Relaxed point defects in Cd2SiO4 (Pnma)

Each is one defect in a periodic cell, named by the atoms that it adds and removes. Nearby atoms may have rearranged, and its site needn't be the most stable one. Unless it was free, the lattice is the bulk crystal's, which may come from another functional.

One O vacancy (Cd32O63Si16), relaxed in r2SCAN:
111
Lattice="0 -6.5585 -10.1034 0 0 -20.2067 11.0439 13.1169 10.1034" pbc="T T T"
Cd 0.241 -3.477 -25.369
Cd 3.134 -1.616 -25.332
O 1.88 -2.962 -23.778
Si 1.089 -1.673 -23.127
O 0.455 -4.919 -21.733
O 1.06 -1.661 -21.495
O 3.696 0.326 -21.247
O 5.949 1.64 -21.186
Si 4.407 1.64 -20.552
Cd 3.118 -1.642 -20.295
Cd 0.009 -3.283 -20.21
Cd 0.031 -0.016 -20.236
O 7.34 3.609 -19.163
O 4.402 1.64 -18.927
O 1.84 -2.931 -18.725
O 1.804 -0.295 -18.697
Si 1.097 -1.633 -18.045
Cd 5.491 0.001 -17.701
Cd 5.491 3.278 -17.701
Cd 2.283 1.64 -17.634
Cd 8.639 4.899 -17.606
O 0.462 -4.919 -16.664
O 9.27 6.875 -16.643
O 1.082 -1.628 -16.419
O 6.589 4.914 -16.423
O 3.698 0.331 -16.184
O 5.964 1.64 -16.183
O 3.698 2.948 -16.184
Si 4.442 1.64 -15.515
Cd 0.241 0.198 -15.266
Cd 3.134 -1.664 -15.228
Si 6.617 4.918 -14.795
O 7.354 3.609 -14.125
O 5.089 4.915 -14.14
O 7.333 6.231 -14.113
O 4.493 1.64 -13.889
O 9.961 8.198 -13.885
O 1.796 -2.941 -13.68
O 1.88 -0.318 -13.675
Si 1.089 -1.606 -13.023
Cd 2.444 1.64 -12.687
Cd 5.549 3.279 -12.626
Cd 8.675 4.941 -12.591
Cd 5.535 6.559 -12.612
Si 9.96 8.198 -12.265
O 0.459 -4.919 -11.63
O 9.236 6.889 -11.573
O 9.236 9.507 -11.573
O 1.06 -1.618 -11.392
O 6.614 4.918 -11.374
O 3.732 0.329 -11.136
O 5.988 1.64 -11.105
O 3.732 2.95 -11.136
Si 4.457 1.64 -10.457
Cd 3.118 -1.637 -10.192
Cd 0.031 -3.264 -10.133
Cd 0.009 0.004 -10.106
Cd 7.939 8.198 -10.021
Si 6.63 4.915 -9.748
O 7.364 3.603 -9.071
O 5.094 4.906 -9.107
O 7.34 6.229 -9.06
O 4.476 1.64 -8.83
O 10.002 8.198 -8.84
O 1.804 -2.984 -8.594
O 1.84 -0.348 -8.622
O 10.612 11.475 -8.592
Si 1.097 -1.647 -7.941
Cd 2.427 1.64 -7.647
Cd 5.55 3.276 -7.577
Cd 8.639 4.938 -7.503
Si 9.981 8.198 -7.215
O 9.244 6.89 -6.542
O 9.244 9.506 -6.542
O 1.082 -1.652 -6.316
O 6.589 4.923 -6.32
O 3.739 0.332 -6.093
O 6.001 1.64 -6.05
O 3.739 2.947 -6.093
Si 4.467 1.64 -5.411
Cd 11.02 9.877 -5.056
Cd 7.934 8.198 -4.99
Si 6.617 4.919 -4.692
O 7.333 3.607 -4.009
O 5.089 4.923 -4.036
O 7.354 6.229 -4.022
O 4.474 1.64 -3.784
O 9.99 8.198 -3.802
O 1.796 -0.338 -3.577
O 10.627 11.582 -3.606
Cd 2.416 1.64 -2.63
Cd 5.535 3.279 -2.509
Cd 8.675 4.896 -2.488
Cd 5.549 6.559 -2.523
Si 9.973 8.198 -2.178
O 9.252 6.883 -1.498
O 9.252 9.513 -1.498
O 6.614 4.92 -1.27
O 3.696 2.953 -1.041
Cd 7.963 8.198 0.062
Si 6.63 4.923 0.355
O 5.094 4.932 0.996
O 7.364 6.235 1.033
O 10.093 8.198 1.3
O 10.612 11.48 1.511
Cd 5.55 6.561 2.526
Si 9.932 8.198 2.905
O 9.27 9.521 3.564
Cd 11.02 13.078 5.047
Cd 7.965 8.198 5.177
O 10.627 11.373 6.498
